Relaxed surfaces of MoMn2FeSn8 (P422)

Miller indices refer to the conventional cell with roughly a = 6.7 Å, c = 5.5 Å. A slab's termination, or an adsorbate's site, needn't be the most stable one. Unless it was free, the lattice is the bulk crystal's, which may come from another functional.

A (110) slab (2 Fe, 4 Mn, 2 Mo and 16 Sn atoms, net moment 16 μB), relaxed in RPBE with the first 10 atoms held:
24
Lattice="5.5012 0 0 0 9.5907 0 0 0 22.6489" pbc="T T F"
Sn 4.169 0.848 10.508
Sn 1.332 8.743 10.508
Sn 4.169 3.947 10.564
Sn 1.332 5.644 10.564
Sn 1.332 2.425 12.085
Sn 4.169 7.165 12.085
Mo 0 0 12.934
Mn 2.751 0 12.934
Fe 0 4.795 12.934
Mn 2.751 4.795 12.934
Sn 4.199 2.372 7.177
Sn 1.302 7.219 7.177
Fe 0 0 8.238
Mn 2.751 0 8.185
Mo 0 4.795 8.192
Mn 2.751 4.795 8.156
Sn 1.368 2.364 8.58
Sn 4.133 7.227 8.58
Sn 4.149 2.433 13.761
Sn 1.352 7.158 13.761
Sn 1.403 0.85 15.356
Sn 1.349 4.008 15.353
Sn 4.152 5.583 15.353
Sn 4.098 8.741 15.356

A (110) slab (2 Fe, 4 Mn, 2 Mo and 16 Sn atoms, net moment 16 μB), relaxed in RPBE with the first 12 atoms held:
24
Lattice="5.5012 0 0 0 9.5907 0 0 0 22.6489" pbc="T T F"
Sn 4.199 2.372 5.927
Sn 1.302 7.219 5.927
Mn 2.751 0 6.935
Mo 0 4.795 6.942
Mn 2.751 4.795 6.906
Fe 0 0 6.988
Sn 1.368 2.364 7.33
Sn 4.133 7.227 7.33
Sn 4.169 0.848 9.258
Sn 4.169 3.947 9.314
Sn 1.332 5.644 9.314
Sn 1.332 8.743 9.258
Sn 1.352 2.427 10.919
Sn 4.149 7.163 10.919
Fe 0 4.795 11.648
Mn 2.751 4.795 11.612
Mo 0 0 11.685
Mn 2.751 0 11.663
Sn 4.147 2.435 12.539
Sn 1.354 7.156 12.539
Sn 1.409 0.846 14.113
Sn 1.362 4.02 14.085
Sn 4.139 5.571 14.085
Sn 4.093 8.745 14.113

A (110) slab with H added as an adsorbate (2 Fe, 1 H, 4 Mn, 2 Mo and 16 Sn atoms, net moment 16.5 μB), relaxed in RPBE with the first 12 atoms held:
25
Lattice="5.5012 0 0 0 9.5907 0 0 0 22.6489" pbc="T T F"
Sn 1.403 0.85 6.043
Sn 1.349 4.008 6.046
Sn 4.152 5.583 6.046
Sn 4.098 8.741 6.043
Sn 4.149 2.433 7.638
Sn 1.352 7.158 7.638
Mo 0 0 8.465
Mn 2.751 0 8.465
Fe 0 4.795 8.465
Mn 2.751 4.795 8.465
Sn 1.332 2.425 9.314
Sn 4.169 7.165 9.314
Sn 4.155 0.885 10.844
Sn 1.338 8.707 10.827
Sn 4.166 3.925 10.872
Sn 1.318 5.628 10.878
Sn 4.145 7.222 12.546
Sn 1.376 2.382 12.746
Fe 0.005 9.562 13.102
Mn 2.737 9.566 13.159
Mn 2.751 4.808 13.331
Mo 5.437 4.775 13.292
Sn 1.272 7.219 14.134
Sn 4.233 2.244 14.182
H 4.168 5.284 14.467

A (110) slab (2 Fe, 4 Mn, 2 Mo and 16 Sn atoms, net moment 16 μB), relaxed in RPBE with the first 12 atoms held:
24
Lattice="5.5012 0 0 0 9.5907 0 0 0 22.6489" pbc="T T F"
Sn 1.403 0.85 6.043
Sn 1.349 4.008 6.046
Sn 4.152 5.583 6.046
Sn 4.098 8.741 6.043
Sn 4.149 2.433 7.638
Sn 1.352 7.158 7.638
Mo 0 0 8.465
Mn 2.751 0 8.465
Fe 0 4.795 8.465
Mn 2.751 4.795 8.465
Sn 1.332 2.425 9.314
Sn 4.169 7.165 9.314
Sn 1.326 5.659 10.847
Sn 4.154 0.881 10.852
Sn 4.18 3.938 10.852
Sn 1.357 8.731 10.855
Sn 1.369 2.373 12.823
Sn 4.142 7.237 12.807
Fe 0.007 0.01 13.125
Mn 2.758 0.012 13.187
Mo 0.006 4.806 13.219
Mn 2.753 4.808 13.235
Sn 4.2 2.384 14.214
Sn 1.311 7.23 14.205
